Relaxed surfaces of Gd2WO6 (P212121)

Miller indices refer to the conventional cell with roughly a = 5.3 Å, b = 9.2 Å, c = 10.0 Å. A slab's termination, or an adsorbate's site, needn't be the most stable one. Unless it was free, the lattice is the bulk crystal's, which may come from another functional.

A (120) slab with OH added as an adsorbate (Gd24HO73W12, net moment 1 μB), relaxed in r2SCAN with the first 34 atoms held:
110
Lattice="10.0153 0 0 0 13.9811 0 0 0 25.8912" pbc="T T F"
O 2.23 0.544 6.505
O 0.429 9.107 6.456
O 9.685 12.44 7.037
O 3.658 2.855 7.2
O 2.618 6.472 7.198
O 7.366 3.195 7.429
O 0.098 6.515 7.379
W 1.384 7.941 7.407
O 2.983 9.003 7.358
O 4.529 13.449 7.367
O 5.636 9.766 7.541
W 3.501 1.082 7.641
O 0.059 2.608 7.643
Gd 3.779 11.14 7.654
Gd 0.345 0.214 7.895
Gd 1.251 4.586 7.861
O 6.452 6.078 7.904
Gd 4.682 7.405 7.989
Gd 9.653 10.69 8.13
Gd 5.452 3.817 8.496
O 8.182 0.913 8.686
W 8.532 2.786 8.743
O 7.97 8.946 8.763
O 7.556 11.531 8.77
O 1.877 11.573 8.773
O 5.004 1.44 8.947
Gd 8.276 6.592 8.877
Gd 6.316 13.531 8.896
O 2.397 0.984 9.062
O 9.339 4.584 9.104
O 0.953 8.408 9.067
W 6.531 9.999 9.18
O 4.288 5.605 9.299
O 5.034 11.488 9.378
O 5.264 8.649 9.793
O 1.998 4.524 9.905
O 7.126 3.376 9.969
O 0.324 13.235 9.977
O 9.633 2.328 10.39
O 0.075 10.517 10.536
W 1.52 11.871 10.629
O 4.354 3.45 10.8
Gd 3.721 1.218 11.018
W 3.473 5.216 10.983
O 7.286 7.08 10.954
O 5.697 13.716 11.027
O 9.9 6.552 11.128
O 3.157 7.08 11.079
O 6.756 10.306 11.09
O 2.61 10.414 11.117
O 2.939 12.978 11.099
Gd 1.307 8.473 11.324
Gd 0.26 4.22 11.403
Gd 4.664 11.417 11.628
Gd 9.703 0.57 11.731
Gd 5.286 7.819 11.957
Gd 6.315 3.547 12.181
O 4.925 5.486 12.207
O 1.791 1.566 12.322
O 7.642 1.566 12.334
O 8.165 4.935 12.335
Gd 8.719 10.773 12.346
O 7.948 12.986 12.264
O 2.292 4.911 12.403
W 8.466 6.804 12.389
O 0.683 12.265 12.356
O 9.345 8.571 12.596
W 6.548 0.111 12.746
O 5.095 1.47 12.818
O 4.609 9.691 13.027
O 5.341 12.705 13.376
O 0.286 3.289 13.541
O 7.01 7.468 13.478
O 2.081 8.645 13.452
O 0.039 0.472 14.025
O 9.398 6.406 13.994
W 1.512 1.948 14.209
O 4.283 7.409 14.263
O 7.434 10.938 14.331
O 5.91 3.535 14.439
O 10.001 10.583 14.422
Gd 3.27 5.362 14.517
Gd 1.33 12.447 14.489
O 6.842 0.366 14.637
O 2.954 3.031 14.57
W 3.504 9.187 14.647
O 2.585 0.447 14.716
O 3.187 11.081 14.746
Gd 0.45 8.162 14.927
Gd 4.682 1.5 15.117
Gd 9.648 4.585 15.314
Gd 5.417 11.643 15.348
O 1.432 5.904 15.476
Gd 6.195 7.305 15.528
Gd 8.766 0.88 15.734
O 5.078 9.379 15.726
O 0.625 2.219 15.834
W 8.565 10.952 15.771
O 7.644 5.557 15.916
O 8.002 2.974 15.997
O 5.057 5.443 15.986
O 2.368 8.776 15.981
O 9.595 12.532 16.061
W 6.41 4.051 16.216
O 8.815 9.252 16.339
O 4.552 13.525 16.34
O 7.213 11.563 16.804
O 5.375 2.684 16.863
O 6.681 4.526 18.092
H 6.162 3.991 18.699

A (120) slab with O added as an adsorbate (Gd24O73W12), relaxed in r2SCAN with the first 34 atoms held:
109
Lattice="10.0153 0 0 0 13.9811 0 0 0 25.8912" pbc="T T F"
O 2.23 0.544 6.505
O 0.429 9.107 6.456
O 9.685 12.44 7.037
O 3.658 2.855 7.2
O 2.618 6.472 7.198
O 7.366 3.195 7.429
O 0.098 6.515 7.379
W 1.384 7.941 7.407
O 2.983 9.003 7.358
O 4.529 13.449 7.367
O 5.636 9.766 7.541
W 3.501 1.082 7.641
O 0.059 2.608 7.643
Gd 3.779 11.14 7.654
Gd 0.345 0.214 7.895
Gd 1.251 4.586 7.861
O 6.452 6.078 7.904
Gd 4.682 7.405 7.989
Gd 9.653 10.69 8.13
Gd 5.452 3.817 8.496
O 8.182 0.913 8.686
W 8.532 2.786 8.743
O 7.97 8.946 8.763
O 7.556 11.531 8.77
O 1.877 11.573 8.773
O 5.004 1.44 8.947
Gd 8.276 6.592 8.877
Gd 6.316 13.531 8.896
O 2.397 0.984 9.062
O 9.339 4.584 9.104
O 0.953 8.408 9.067
W 6.531 9.999 9.18
O 4.288 5.605 9.299
O 5.034 11.488 9.378
O 5.281 8.631 9.793
O 7.118 3.4 9.95
O 1.993 4.519 9.911
O 0.318 13.234 9.979
O 9.597 2.332 10.397
O 0.067 10.516 10.536
W 1.51 11.868 10.632
O 4.37 3.454 10.771
Gd 3.699 1.218 11.047
W 3.46 5.21 10.962
O 7.326 7.07 10.974
O 5.66 13.728 11.029
O 3.165 7.064 11.082
O 6.76 10.306 11.089
O 2.605 10.418 11.114
O 2.912 12.984 11.127
O 9.943 6.523 11.17
Gd 1.319 8.471 11.346
Gd 0.274 4.187 11.446
Gd 9.674 0.561 11.737
Gd 4.658 11.423 11.654
Gd 5.32 7.81 11.97
Gd 6.348 3.51 12.063
O 4.907 5.471 12.237
O 7.619 1.572 12.304
O 1.755 1.651 12.307
O 8.157 4.91 12.322
Gd 8.711 10.771 12.342
O 7.91 12.991 12.261
O 2.326 4.87 12.411
W 8.504 6.775 12.413
O 0.654 12.243 12.369
O 9.352 8.557 12.603
W 6.505 0.118 12.761
O 5.081 1.495 12.857
O 4.607 9.66 12.982
O 2.116 8.589 13.449
O 5.298 12.75 13.405
O 7.051 7.447 13.511
O 0.296 3.344 13.587
O 0.012 0.494 14.008
O 9.436 6.332 14.007
W 1.502 1.991 14.218
O 5.729 3.758 14.307
O 4.379 7.421 14.286
O 7.375 11.038 14.298
Gd 3.583 5.294 14.352
O 9.992 10.529 14.479
Gd 1.295 12.434 14.507
O 2.529 0.447 14.637
O 6.845 0.397 14.629
O 2.949 3.024 14.649
W 3.517 9.196 14.636
O 3.166 11.074 14.68
Gd 0.441 8.16 14.962
Gd 4.614 1.297 15.276
Gd 9.681 4.585 15.445
O 1.687 5.864 15.376
Gd 5.321 11.795 15.493
Gd 6.311 7.498 15.577
Gd 8.759 0.843 15.706
O 5.07 9.421 15.736
W 8.458 10.9 15.722
O 7.931 3.014 15.795
O 0.59 2.221 15.857
W 6.367 4.112 15.954
O 2.377 8.81 15.968
O 9.489 12.522 16.001
O 5.134 5.562 16.097
O 8.523 9.099 16.121
O 7.641 5.529 16.171
O 0.766 6.306 16.424
O 4.637 13.539 16.379
O 5.488 2.922 16.94
O 7.207 11.449 16.874

A (120) slab with O added as an adsorbate (Gd24O73W12), relaxed in r2SCAN with the first 34 atoms held:
109
Lattice="10.0153 0 0 0 13.9811 0 0 0 25.8912" pbc="T T F"
O 2.23 0.544 6.505
O 0.429 9.107 6.456
O 9.685 12.44 7.037
O 3.658 2.855 7.2
O 2.618 6.472 7.198
O 7.366 3.195 7.429
O 0.098 6.515 7.379
W 1.384 7.941 7.407
O 2.983 9.003 7.358
O 4.529 13.449 7.367
O 5.636 9.766 7.541
W 3.501 1.082 7.641
O 0.059 2.608 7.643
Gd 3.779 11.14 7.654
Gd 0.345 0.214 7.895
Gd 1.251 4.586 7.861
O 6.452 6.078 7.904
Gd 4.682 7.405 7.989
Gd 9.653 10.69 8.13
Gd 5.452 3.817 8.496
O 8.182 0.913 8.686
W 8.532 2.786 8.743
O 7.97 8.946 8.763
O 7.556 11.531 8.77
O 1.877 11.573 8.773
O 5.004 1.44 8.947
Gd 8.276 6.592 8.877
Gd 6.316 13.531 8.896
O 2.397 0.984 9.062
O 9.339 4.584 9.104
O 0.953 8.408 9.067
W 6.531 9.999 9.18
O 4.288 5.605 9.299
O 5.034 11.488 9.378
O 5.268 8.645 9.792
O 1.998 4.521 9.917
O 7.118 3.379 9.96
O 0.32 13.236 9.98
O 9.617 2.334 10.396
O 0.068 10.516 10.522
W 1.513 11.873 10.629
O 4.361 3.447 10.791
O 7.308 7.095 10.943
Gd 3.712 1.223 11.043
W 3.476 5.222 10.979
O 5.655 13.729 11.027
O 9.918 6.548 11.112
O 3.16 7.078 11.064
O 6.756 10.303 11.092
O 2.606 10.42 11.119
O 2.915 12.983 11.122
Gd 1.328 8.473 11.323
Gd 0.275 4.21 11.424
Gd 9.672 0.569 11.729
Gd 4.657 11.414 11.651
Gd 5.308 7.808 11.951
Gd 6.323 3.531 12.124
O 4.944 5.5 12.171
O 7.912 12.982 12.234
O 1.768 1.613 12.324
O 7.616 1.566 12.313
O 8.147 4.933 12.278
Gd 8.712 10.762 12.317
O 2.33 4.91 12.433
W 8.492 6.787 12.371
O 0.652 12.232 12.363
O 9.382 8.561 12.597
W 6.514 0.109 12.75
O 5.089 1.495 12.87
O 4.598 9.649 13.001
O 2.132 8.566 13.437
O 5.287 12.74 13.387
O 7.064 7.502 13.469
O 0.286 3.312 13.553
O 9.455 6.325 13.938
O 0.005 0.459 14.005
W 1.492 1.959 14.216
O 4.378 7.403 14.337
O 7.388 11.014 14.282
O 5.723 3.861 14.364
Gd 3.36 5.355 14.503
O 10.014 10.499 14.472
Gd 1.296 12.413 14.495
O 6.859 0.329 14.622
W 3.52 9.202 14.647
O 2.515 0.433 14.665
O 2.91 3.019 14.67
O 3.163 11.069 14.69
Gd 0.461 8.121 14.871
Gd 4.62 1.302 15.252
O 7.854 2.926 15.404
Gd 9.722 4.553 15.374
O 1.511 5.869 15.446
Gd 6.32 7.556 15.536
Gd 5.338 11.812 15.482
Gd 8.765 0.773 15.707
W 8.473 10.857 15.701
O 0.537 2.207 15.84
O 7.735 5.685 15.782
O 5.056 9.445 15.754
O 2.353 8.784 15.955
O 9.499 12.484 15.991
W 6.32 4.148 16.07
O 8.528 9.045 16.077
O 5.198 5.597 16.303
O 4.651 13.542 16.363
O 5.426 2.836 16.87
O 7.23 11.404 16.863
O 7.901 4.116 17.231

A (120) slab with O added as an adsorbate (Gd24O73W12, net moment 2 μB), relaxed in r2SCAN with the first 34 atoms held:
109
Lattice="10.0153 0 0 0 13.9811 0 0 0 25.8912" pbc="T T F"
O 2.23 0.544 6.505
O 0.429 9.107 6.456
O 9.685 12.44 7.037
O 3.658 2.855 7.2
O 2.618 6.472 7.198
O 7.366 3.195 7.429
O 0.098 6.515 7.379
W 1.384 7.941 7.407
O 2.983 9.003 7.358
O 4.529 13.449 7.367
O 5.636 9.766 7.541
W 3.501 1.082 7.641
O 0.059 2.608 7.643
Gd 3.779 11.14 7.654
Gd 0.345 0.214 7.895
Gd 1.251 4.586 7.861
O 6.452 6.078 7.904
Gd 4.682 7.405 7.989
Gd 9.653 10.69 8.13
Gd 5.452 3.817 8.496
O 8.182 0.913 8.686
W 8.532 2.786 8.743
O 7.97 8.946 8.763
O 7.556 11.531 8.77
O 1.877 11.573 8.773
O 5.004 1.44 8.947
Gd 8.276 6.592 8.877
Gd 6.316 13.531 8.896
O 2.397 0.984 9.062
O 9.339 4.584 9.104
O 0.953 8.408 9.067
W 6.531 9.999 9.18
O 4.288 5.605 9.299
O 5.034 11.488 9.378
O 5.271 8.642 9.792
O 2 4.52 9.916
O 7.118 3.383 9.958
O 0.32 13.236 9.98
O 9.614 2.332 10.394
O 0.069 10.517 10.525
W 1.513 11.874 10.629
O 4.362 3.446 10.788
O 7.314 7.095 10.949
Gd 3.71 1.224 11.043
W 3.478 5.222 10.98
O 5.656 13.727 11.026
O 9.929 6.541 11.13
O 3.163 7.078 11.067
O 6.756 10.304 11.092
O 2.607 10.421 11.118
O 2.913 12.985 11.125
Gd 1.33 8.474 11.324
Gd 0.282 4.201 11.425
Gd 9.671 0.567 11.73
Gd 4.659 11.418 11.651
Gd 5.31 7.809 11.953
Gd 6.326 3.527 12.113
O 4.948 5.495 12.173
O 7.913 12.982 12.238
O 1.761 1.634 12.316
O 7.618 1.566 12.307
O 8.154 4.929 12.285
Gd 8.712 10.762 12.32
O 2.329 4.91 12.431
W 8.495 6.782 12.377
O 0.652 12.235 12.364
O 9.383 8.56 12.6
W 6.515 0.111 12.751
O 5.088 1.493 12.864
O 4.6 9.654 13
O 2.133 8.57 13.437
O 5.292 12.741 13.392
O 7.057 7.497 13.471
O 0.281 3.325 13.564
O 0.008 0.469 14.005
O 9.424 6.34 13.97
W 1.497 1.968 14.215
O 4.376 7.406 14.326
O 7.391 11.02 14.287
O 5.74 3.815 14.362
Gd 3.342 5.367 14.509
O 0.001 10.505 14.473
Gd 1.297 12.419 14.496
O 6.86 0.346 14.621
O 2.521 0.44 14.65
W 3.525 9.201 14.645
O 2.918 3.027 14.662
O 3.166 11.07 14.695
Gd 0.463 8.132 14.874
Gd 4.623 1.305 15.25
Gd 9.712 4.562 15.381
O 7.878 2.952 15.511
O 1.501 5.881 15.45
Gd 6.323 7.542 15.534
Gd 5.338 11.809 15.484
Gd 8.766 0.795 15.707
W 8.475 10.865 15.706
O 0.557 2.21 15.843
O 5.064 9.435 15.751
O 7.703 5.646 15.864
O 2.36 8.786 15.956
O 9.499 12.492 15.992
W 6.303 4.143 16.059
O 8.536 9.053 16.081
O 5.159 5.586 16.259
O 4.652 13.542 16.36
O 5.404 2.846 16.883
O 7.229 11.405 16.867
O 7.871 4.087 17.335

A (120) slab with O2H added as an adsorbate (Gd24HO74W12, net moment 1 μB), relaxed in r2SCAN with the first 34 atoms held:
111
Lattice="10.0153 0 0 0 13.9811 0 0 0 25.8912" pbc="T T F"
O 2.23 0.544 6.505
O 0.429 9.107 6.456
O 9.685 12.44 7.037
O 3.658 2.855 7.2
O 2.618 6.472 7.198
O 7.366 3.195 7.429
O 0.098 6.515 7.379
W 1.384 7.941 7.407
O 2.983 9.003 7.358
O 4.529 13.449 7.367
O 5.636 9.766 7.541
W 3.501 1.082 7.641
O 0.059 2.608 7.643
Gd 3.779 11.14 7.654
Gd 0.345 0.214 7.895
Gd 1.251 4.586 7.861
O 6.452 6.078 7.904
Gd 4.682 7.405 7.989
Gd 9.653 10.69 8.13
Gd 5.452 3.817 8.496
O 8.182 0.913 8.686
W 8.532 2.786 8.743
O 7.97 8.946 8.763
O 7.556 11.531 8.77
O 1.877 11.573 8.773
O 5.004 1.44 8.947
Gd 8.276 6.592 8.877
Gd 6.316 13.531 8.896
O 2.397 0.984 9.062
O 9.339 4.584 9.104
O 0.953 8.408 9.067
W 6.531 9.999 9.18
O 4.288 5.605 9.299
O 5.034 11.488 9.378
O 5.275 8.638 9.791
O 1.999 4.52 9.912
O 7.121 3.398 9.951
O 0.323 13.235 9.976
O 9.61 2.328 10.386
O 0.073 10.517 10.541
W 1.515 11.872 10.632
O 4.354 3.442 10.771
Gd 3.709 1.219 11.035
W 3.474 5.218 10.983
O 7.312 7.09 10.958
O 5.668 13.713 11.028
O 3.162 7.075 11.07
O 6.754 10.308 11.092
O 2.614 10.423 11.118
O 2.919 12.985 11.128
O 9.934 6.536 11.167
Gd 1.321 8.478 11.332
Gd 0.281 4.191 11.421
Gd 9.677 0.564 11.733
Gd 4.669 11.429 11.658
Gd 5.293 7.81 11.957
Gd 6.326 3.52 12.069
O 4.94 5.47 12.188
O 7.623 1.57 12.267
O 1.752 1.663 12.293
O 8.165 4.926 12.302
Gd 8.712 10.775 12.35
O 7.923 12.986 12.259
O 2.312 4.913 12.423
W 8.482 6.781 12.391
O 0.66 12.258 12.362
O 9.362 8.559 12.61
W 6.526 0.125 12.754
O 5.088 1.488 12.84
O 4.599 9.662 13.009
O 2.108 8.584 13.441
O 5.325 12.751 13.418
O 7.017 7.473 13.472
O 0.252 3.331 13.57
O 0.014 0.5 14.013
O 9.348 6.381 14.039
W 1.516 1.982 14.196
O 4.323 7.391 14.285
O 7.406 11.004 14.332
O 6.047 3.609 14.355
O 10.009 10.551 14.446
Gd 3.263 5.383 14.535
Gd 1.303 12.439 14.494
O 2.529 0.448 14.626
O 6.894 0.429 14.613
O 2.959 3.034 14.596
W 3.517 9.195 14.649
O 3.163 11.064 14.705
Gd 0.435 8.177 14.89
Gd 4.638 1.267 15.239
Gd 9.678 4.573 15.366
O 1.439 5.88 15.508
Gd 6.246 7.386 15.52
Gd 5.348 11.757 15.488
Gd 8.782 0.858 15.745
O 0.618 2.237 15.834
O 5.053 9.371 15.754
W 8.51 10.913 15.755
O 2.35 8.779 15.962
O 9.532 12.528 16.032
W 6.379 4.028 16.055
O 5.104 5.466 16.062
O 7.65 5.563 16.065
O 7.989 3.004 16.176
O 8.685 9.147 16.21
O 4.666 13.499 16.351
O 5.342 2.796 16.846
O 7.233 11.44 16.891
O 6.716 4.784 18.259
O 7.449 3.974 19.034
H 7.618 4.516 19.826

A (120) slab with O2H added as an adsorbate (Gd24HO74W12, net moment 1 μB), relaxed in r2SCAN with the first 34 atoms held:
111
Lattice="10.0153 0 0 0 13.9811 0 0 0 25.8912" pbc="T T F"
O 2.23 0.544 6.505
O 0.429 9.107 6.456
O 9.685 12.44 7.037
O 3.658 2.855 7.2
O 2.618 6.472 7.198
O 7.366 3.195 7.429
O 0.098 6.515 7.379
W 1.384 7.941 7.407
O 2.983 9.003 7.358
O 4.529 13.449 7.367
O 5.636 9.766 7.541
W 3.501 1.082 7.641
O 0.059 2.608 7.643
Gd 3.779 11.14 7.654
Gd 0.345 0.214 7.895
Gd 1.251 4.586 7.861
O 6.452 6.078 7.904
Gd 4.682 7.405 7.989
Gd 9.653 10.69 8.13
Gd 5.452 3.817 8.496
O 8.182 0.913 8.686
W 8.532 2.786 8.743
O 7.97 8.946 8.763
O 7.556 11.531 8.77
O 1.877 11.573 8.773
O 5.004 1.44 8.947
Gd 8.276 6.592 8.877
Gd 6.316 13.531 8.896
O 2.397 0.984 9.062
O 9.339 4.584 9.104
O 0.953 8.408 9.067
W 6.531 9.999 9.18
O 4.288 5.605 9.299
O 5.034 11.488 9.378
O 5.275 8.639 9.791
O 1.999 4.521 9.913
O 7.121 3.398 9.952
O 0.324 13.236 9.977
O 9.61 2.328 10.387
O 0.073 10.518 10.541
W 1.515 11.873 10.631
O 4.354 3.443 10.771
Gd 3.709 1.219 11.034
W 3.474 5.219 10.982
O 7.312 7.091 10.958
O 5.668 13.713 11.028
O 3.163 7.076 11.07
O 6.755 10.309 11.092
O 2.615 10.423 11.118
O 2.92 12.985 11.128
O 9.934 6.536 11.165
Gd 1.322 8.479 11.331
Gd 0.281 4.191 11.421
Gd 9.678 0.565 11.733
Gd 4.669 11.429 11.657
Gd 5.294 7.81 11.957
Gd 6.326 3.52 12.069
O 4.939 5.47 12.189
O 7.623 1.57 12.267
O 1.754 1.664 12.295
O 8.165 4.927 12.302
Gd 8.712 10.774 12.348
O 7.924 12.986 12.258
O 2.312 4.914 12.423
W 8.483 6.781 12.39
O 0.66 12.258 12.362
O 9.364 8.56 12.609
W 6.527 0.124 12.752
O 5.088 1.488 12.839
O 4.599 9.662 13.01
O 2.11 8.582 13.442
O 5.325 12.751 13.418
O 7.02 7.474 13.472
O 0.25 3.329 13.572
O 0.014 0.499 14.014
O 9.351 6.381 14.036
W 1.517 1.984 14.198
O 4.327 7.391 14.287
O 7.405 11.004 14.33
O 6.043 3.608 14.357
O 10.008 10.551 14.446
Gd 3.265 5.385 14.533
Gd 1.301 12.439 14.494
O 2.529 0.449 14.627
O 6.894 0.43 14.612
O 2.96 3.035 14.598
W 3.518 9.195 14.65
O 3.163 11.064 14.707
Gd 0.437 8.176 14.888
Gd 4.639 1.268 15.236
Gd 9.677 4.577 15.366
O 1.441 5.882 15.507
Gd 6.252 7.389 15.52
Gd 5.347 11.758 15.486
Gd 8.781 0.859 15.743
O 0.619 2.236 15.835
O 5.055 9.372 15.754
W 8.507 10.911 15.753
O 2.351 8.777 15.963
O 9.53 12.527 16.032
W 6.381 4.03 16.054
O 5.106 5.467 16.066
O 7.651 5.561 16.061
O 7.993 3.006 16.176
O 8.678 9.144 16.205
O 4.667 13.5 16.35
O 5.348 2.794 16.848
O 7.231 11.439 16.89
O 6.689 4.757 18.271
O 7.282 3.868 19.074
H 7.412 4.362 19.903

A (120) slab with OH added as an adsorbate (Gd24HO73W12, net moment 1 μB), relaxed in r2SCAN with the first 34 atoms held:
110
Lattice="10.0153 0 0 0 13.9811 0 0 0 25.8912" pbc="T T F"
O 2.23 0.544 6.505
O 0.429 9.107 6.456
O 9.685 12.44 7.037
O 3.658 2.855 7.2
O 2.618 6.472 7.198
O 7.366 3.195 7.429
O 0.098 6.515 7.379
W 1.384 7.941 7.407
O 2.983 9.003 7.358
O 4.529 13.449 7.367
O 5.636 9.766 7.541
W 3.501 1.082 7.641
O 0.059 2.608 7.643
Gd 3.779 11.14 7.654
Gd 0.345 0.214 7.895
Gd 1.251 4.586 7.861
O 6.452 6.078 7.904
Gd 4.682 7.405 7.989
Gd 9.653 10.69 8.13
Gd 5.452 3.817 8.496
O 8.182 0.913 8.686
W 8.532 2.786 8.743
O 7.97 8.946 8.763
O 7.556 11.531 8.77
O 1.877 11.573 8.773
O 5.004 1.44 8.947
Gd 8.276 6.592 8.877
Gd 6.316 13.531 8.896
O 2.397 0.984 9.062
O 9.339 4.584 9.104
O 0.953 8.408 9.067
W 6.531 9.999 9.18
O 4.288 5.605 9.299
O 5.034 11.488 9.378
O 5.27 8.632 9.783
O 2.002 4.516 9.913
O 7.125 3.399 9.955
O 0.322 13.244 9.976
O 9.605 2.327 10.401
O 0.066 10.526 10.546
W 1.5 11.865 10.632
O 4.363 3.441 10.77
Gd 3.7 1.217 11.029
W 3.478 5.22 10.984
O 7.325 7.032 10.961
O 5.677 13.746 11.03
O 3.148 7.074 11.092
O 6.736 10.295 11.088
O 2.598 10.413 11.127
O 2.923 12.976 11.108
O 9.954 6.508 11.201
Gd 0.287 4.199 11.427
Gd 1.291 8.477 11.35
Gd 4.645 11.412 11.633
Gd 9.691 0.559 11.738
Gd 5.294 7.82 11.947
Gd 6.346 3.547 12.058
O 4.953 5.476 12.171
O 1.784 1.585 12.343
O 7.918 13.004 12.253
O 7.622 1.575 12.354
O 2.327 4.89 12.427
O 8.205 4.904 12.393
W 8.49 6.793 12.422
Gd 8.691 10.775 12.406
O 0.658 12.273 12.359
O 9.306 8.561 12.549
W 6.518 0.112 12.75
O 5.064 1.484 12.848
O 4.608 9.689 13.025
O 6.977 7.431 13.438
O 5.301 12.731 13.378
O 2.043 8.639 13.495
O 0.318 3.312 13.583
O 0.046 0.474 14.02
O 9.326 6.471 14.108
W 1.515 1.949 14.238
O 5.886 3.57 14.326
O 4.315 7.412 14.259
O 9.963 10.525 14.385
O 7.461 11.135 14.362
Gd 3.262 5.401 14.542
Gd 1.259 12.389 14.505
O 2.971 3.02 14.621
O 2.586 0.434 14.744
O 6.794 0.388 14.657
W 3.491 9.156 14.652
O 3.159 11.052 14.778
Gd 4.642 1.432 15.135
Gd 0.391 8.272 15.069
Gd 9.664 4.599 15.339
Gd 5.439 11.612 15.343
O 1.443 5.836 15.53
Gd 6.351 7.471 15.52
Gd 8.763 0.814 15.714
O 5.083 9.395 15.723
O 8.191 8.943 15.785
O 0.614 2.189 15.855
W 8.533 10.811 15.872
O 7.973 2.975 15.957
W 6.377 4.059 15.976
O 5.112 5.467 16.031
O 2.437 8.679 16.02
O 9.491 12.534 16.013
O 7.634 5.498 16.18
O 4.648 13.521 16.395
O 5.45 2.842 16.911
O 7.186 11.377 16.901
O 9.993 9.985 17.008
H 0.692 10.538 17.339

A (120) slab with O added as an adsorbate (Gd24O73W12, net moment 2 μB), relaxed in r2SCAN with the first 34 atoms held:
109
Lattice="10.0153 0 0 0 13.9811 0 0 0 25.8912" pbc="T T F"
O 2.23 0.544 6.505
O 0.429 9.107 6.456
O 9.685 12.44 7.037
O 3.658 2.855 7.2
O 2.618 6.472 7.198
O 7.366 3.195 7.429
O 0.098 6.515 7.379
W 1.384 7.941 7.407
O 2.983 9.003 7.358
O 4.529 13.449 7.367
O 5.636 9.766 7.541
W 3.501 1.082 7.641
O 0.059 2.608 7.643
Gd 3.779 11.14 7.654
Gd 0.345 0.214 7.895
Gd 1.251 4.586 7.861
O 6.452 6.078 7.904
Gd 4.682 7.405 7.989
Gd 9.653 10.69 8.13
Gd 5.452 3.817 8.496
O 8.182 0.913 8.686
W 8.532 2.786 8.743
O 7.97 8.946 8.763
O 7.556 11.531 8.77
O 1.877 11.573 8.773
O 5.004 1.44 8.947
Gd 8.276 6.592 8.877
Gd 6.316 13.531 8.896
O 2.397 0.984 9.062
O 9.339 4.584 9.104
O 0.953 8.408 9.067
W 6.531 9.999 9.18
O 4.288 5.605 9.299
O 5.034 11.488 9.378
O 5.285 8.641 9.796
O 7.121 3.398 9.947
O 1.999 4.515 9.913
O 0.323 13.235 9.991
O 9.61 2.328 10.39
O 0.056 10.521 10.542
W 1.499 11.865 10.645
O 4.359 3.442 10.766
Gd 3.706 1.217 11.031
W 3.472 5.217 10.979
O 7.332 7.097 10.957
O 5.654 13.717 11.025
O 3.164 7.073 11.065
O 6.763 10.321 11.094
O 2.61 10.416 11.104
O 2.9 12.984 11.148
O 9.952 6.54 11.18
Gd 1.326 8.482 11.343
Gd 0.284 4.189 11.429
Gd 9.682 0.568 11.742
Gd 4.651 11.428 11.652
Gd 5.302 7.798 11.962
Gd 6.33 3.517 12.052
O 4.934 5.466 12.193
O 7.926 12.998 12.235
O 7.625 1.573 12.274
O 1.778 1.684 12.297
O 8.16 4.926 12.285
Gd 8.658 10.774 12.333
O 2.316 4.912 12.421
W 8.494 6.78 12.395
O 0.66 12.21 12.402
O 9.376 8.567 12.631
W 6.518 0.124 12.746
O 5.078 1.473 12.846
O 4.612 9.657 12.982
O 2.137 8.549 13.449
O 5.363 12.714 13.407
O 7.036 7.471 13.462
O 0.269 3.338 13.579
O 0.054 0.523 13.996
O 9.346 6.342 14.042
W 1.545 1.989 14.199
O 5.938 3.63 14.319
O 4.388 7.409 14.279
O 7.489 11.018 14.376
Gd 3.328 5.403 14.502
O 0.069 10.437 14.482
O 6.866 0.445 14.602
O 2.984 3.045 14.612
W 3.557 9.191 14.648
Gd 1.302 12.429 14.56
O 2.551 0.451 14.652
O 3.2 11.061 14.699
Gd 0.509 8.076 14.917
Gd 4.661 1.299 15.271
Gd 9.719 4.563 15.389
O 1.484 5.902 15.473
Gd 6.353 7.449 15.539
Gd 5.389 11.762 15.482
Gd 8.768 0.917 15.687
O 5.102 9.397 15.735
O 0.645 2.257 15.837
O 9.34 12.637 15.849
W 8.492 10.741 15.866
O 8 3.018 15.999
W 6.392 4.084 15.977
O 2.425 8.729 15.966
O 8.447 8.903 16.013
O 5.137 5.507 16.053
O 7.663 5.526 16.174
O 4.732 13.517 16.353
O 0.356 10.91 16.578
O 5.467 2.888 16.925
O 7.248 11.262 17.002
